Relaxed structures: Pm-3m CsPbCl3(110) on F-43m ZnSe(110)

1 cell of CsPbCl3(110) on 2 of ZnSe(110), with [001] along [001]; the film is strained by +0.4% and +0.4% in the plane and −0.2% along its normal. The learned potential PET-MAD placed the film on the substrate, for up to three pairs of terminations. DFT then relaxed up to 6 Å on each side of the interface, with the rest of the substrate held and the rest of the film rigid, and the same atoms of each slab alone.

The interface (15 Cl, 5 Cs, 5 Pb, 20 Se and 20 Zn atoms), relaxed in r2SCAN+rVV10:
65
Lattice="0 5.6447 0 -7.9828 0 0 0 0 51.2" pbc="T T F"
Se -3.995 4.357 6.522
Se -0.003 4.357 6.522
Zn -5.992 3.236 7.154
Zn -2 3.236 7.154
Zn -3.991 5.633 8.591
Zn 0.001 5.633 8.591
Se -5.988 1.408 8.692
Se -1.996 1.408 8.692
Se -3.991 4.252 10.647
Se 0 4.252 10.647
Zn -5.986 2.833 10.69
Zn -1.994 2.833 10.69
Zn -3.991 0 12.66
Zn 0 0 12.66
Se -5.987 1.411 12.66
Se -1.996 1.411 12.66
Zn -5.987 2.822 14.656
Zn -1.996 2.822 14.656
Se -3.991 4.234 14.656
Se 0 4.234 14.656
Zn -3.991 0 16.651
Zn 0 0 16.651
Se -5.987 1.411 16.651
Se -1.996 1.411 16.651
Zn -5.987 2.822 18.647
Zn -1.996 2.822 18.647
Se -3.991 4.234 18.647
Se 0 4.234 18.647
Zn -7.975 0.02 20.618
Zn -3.995 5.644 20.628
Se -5.982 1.431 20.66
Se -2.001 1.417 20.651
Se -3.978 4.202 22.622
Se -0.002 4.258 22.609
Zn -6.026 2.816 22.698
Zn -1.946 2.8 22.677
Zn -3.989 0.404 24.121
Zn -0.002 0.124 24.497
Se -5.981 1.501 24.744
Se -1.995 1.53 24.749
Cl -0.018 4.285 26.39
Pb -2.587 3.668 27.465
Cl -2.697 1 28.205
Cs -6.843 1.294 28.17
Cl -4.868 3.923 29.434
Cl -1.1 3.801 29.777
Cl -6.764 1.058 31.603
Cs -2.773 1.058 31.603
Pb -6.764 3.88 31.603
Cl -4.768 3.88 33.587
Cl -0.777 3.88 33.587
Cs -6.764 1.058 35.571
Cl -2.773 1.058 35.571
Pb -2.773 3.88 35.571
Cl -4.768 3.88 37.555
Cl -0.777 3.88 37.555
Cl -6.764 1.058 39.539
Cs -2.773 1.058 39.539
Pb -6.764 3.88 39.539
Cl -1.208 3.878 41.197
Cl -4.928 3.879 41.7
Cs -6.739 1.058 43.092
Cl -2.562 1.052 43.165
Pb -2.44 3.874 43.586
Cl -0.007 3.881 44.678

The strained slab of Pm-3m CsPbCl3(110) alone (15 Cl, 5 Cs and 5 Pb atoms), relaxed in r2SCAN+rVV10:
25
Lattice="0 5.6447 0 -7.9828 0 0 0 0 32" pbc="T T F"
Cl -0.004 3.879 6.891
Pb -2.434 3.876 7.988
Cl -2.565 1.053 8.406
Cs -6.746 1.057 8.482
Cl -4.922 3.877 9.878
Cl -1.204 3.877 10.376
Cl -6.764 1.058 12.034
Cs -2.773 1.058 12.034
Pb -6.764 3.88 12.034
Cl -4.768 3.88 14.018
Cl -0.777 3.88 14.018
Cs -6.764 1.058 16.002
Cl -2.773 1.058 16.002
Pb -2.773 3.88 16.002
Cl -4.768 3.88 17.986
Cl -0.777 3.88 17.986
Cl -6.764 1.058 19.97
Cs -2.773 1.058 19.97
Pb -6.764 3.88 19.97
Cl -1.208 3.878 21.628
Cl -4.928 3.879 22.131
Cs -6.739 1.058 23.523
Cl -2.562 1.052 23.596
Pb -2.44 3.874 24.017
Cl -0.007 3.881 25.109
